Relaxed structures from a DFT study of the etch step (*O)2HfF2 + H2O(g) → (*O)HfF2(OH) + *OH (H2O breaking the Hf-O back bond; once the site has reacted with 1 HF; Hf in place of the reacting Si atom; the site also has a dative bond to *OH) on α-cristobalite SiO2(101) with 4.9 single silanols per nm²

They can include metastable forms, forms that only their symmetry keeps from distorting, and reference structures, such as a clean host or a free molecule. Many lattices were held, and may come from another functional. Learned potentials proposed many of the starting structures, and made any amorphous part.

A slab (2 F, 18 H, 1 Hf, 64 O and 31 Si atoms), relaxed in r2SCAN+rVV10 with the first 40 atoms held:
116
Lattice="12.8567 0 0 -2.0524 12.6918 0 0 0 25" pbc="T T F"
H 7.08 2.814 6
H 3.353 5.987 6
H -0.375 9.16 6
H 8.755 12.333 6
H 1.73 0.184 6.474
H 10.859 3.357 6.474
H 7.132 6.53 6.474
H 3.405 9.703 6.474
O 5.86 1.102 7.332
O 2.133 4.275 7.332
O 11.262 7.448 7.332
O 7.535 10.621 7.332
Si 6.589 2.542 7.355
Si 2.862 5.715 7.355
Si -0.866 8.888 7.355
Si 8.264 12.061 7.355
Si 2.254 0.295 7.843
O 9.267 0.518 7.774
Si 11.383 3.467 7.843
O 5.539 3.691 7.774
Si 7.656 6.64 7.843
O 1.812 6.864 7.774
Si 3.929 9.813 7.843
O 10.941 10.037 7.774
O 0 2.816 7.898
O 9.129 5.989 7.898
O 5.402 9.162 7.898
O 1.675 12.335 7.898
Si 5.232 0.017 8.345
O 2.383 1.84 8.29
Si 1.505 3.19 8.345
O 11.512 5.013 8.29
Si 10.634 6.363 8.345
O 7.785 8.186 8.29
Si 6.907 9.536 8.345
O 4.058 11.358 8.29
O 7.806 2.577 8.414
O 4.078 5.75 8.414
O 0.351 8.923 8.414
O 9.481 12.096 8.414
Si 5.383 4.898 8.842
Si 1.65 8.066 8.847
Si 10.777 11.239 8.847
Si 9.102 1.716 8.851
O 10.409 2.671 8.865
O 6.685 5.848 8.865
O 2.953 9.018 8.868
O -0.775 12.193 8.866
O 5.291 0.619 9.841
O 10.647 7.005 9.827
O 6.925 10.173 9.824
O 1.544 3.791 9.853
O 8.887 1.132 10.338
O 5.195 4.332 10.34
O 1.425 7.485 10.338
O 10.563 10.662 10.341
O 1.607 11.683 11.125
Si 4.497 0.393 11.219
O 5.518 8.451 11.209
O 0.068 2.163 11.296
Si 0.886 3.557 11.306
O 9.235 5.37 11.307
Si 10.008 6.792 11.292
Si 6.232 9.914 11.265
O 3.464 1.655 11.377
O -0.093 4.79 11.643
O 8.998 7.996 11.64
O 5.093 10.991 11.62
Si 9.387 1.355 11.859
Si 5.708 4.516 11.862
Si 1.948 7.686 11.855
Si 11.032 10.852 11.872
O 10.845 0.66 12.022
O 3.417 7.062 12.036
H 5.355 11.832 12.035
O 7.173 3.883 12.075
O -0.369 10.175 12.094
O 9.579 2.923 12.208
O 2.048 9.264 12.229
Si 1.17 10.608 12.236
Si 12.364 1.075 12.347
O 5.78 6.058 12.321
O -1.66 12.415 12.27
Si 8.709 4.278 12.382
O 11.201 6.798 12.386
Si 4.958 7.45 12.352
O 7.405 9.946 12.379
O 5.401 0.386 12.531
O 2.02 3.503 12.484
Si 3.407 2.684 12.619
O 8.355 0.597 12.844
O 4.657 3.678 12.766
Si -0.35 5.932 12.767
Si 8.726 9.117 12.79
O 0.925 6.925 12.85
O 9.996 10.123 12.86
H 7.823 1.056 13.521
O 1.399 11.392 13.694
O 12.54 1.771 13.823
O 5.184 8.083 13.832
O 8.81 4.834 13.901
O 3.479 1.783 14.021
H 4.853 8.972 14.018
H 9.667 5.146 14.216
O -0.685 5.23 14.196
H -0.321 4.35 14.341
O 8.559 8.459 14.256
Hf 5.162 0.121 14.486
H 7.682 8.119 14.467
H 0.944 11.036 14.467
H 12.099 1.328 14.554
H 2.692 1.657 14.562
F 4.062 11.16 14.732
O 6.576 1.384 14.948
H 6.763 2.166 15.468
F 3.891 0.035 15.963
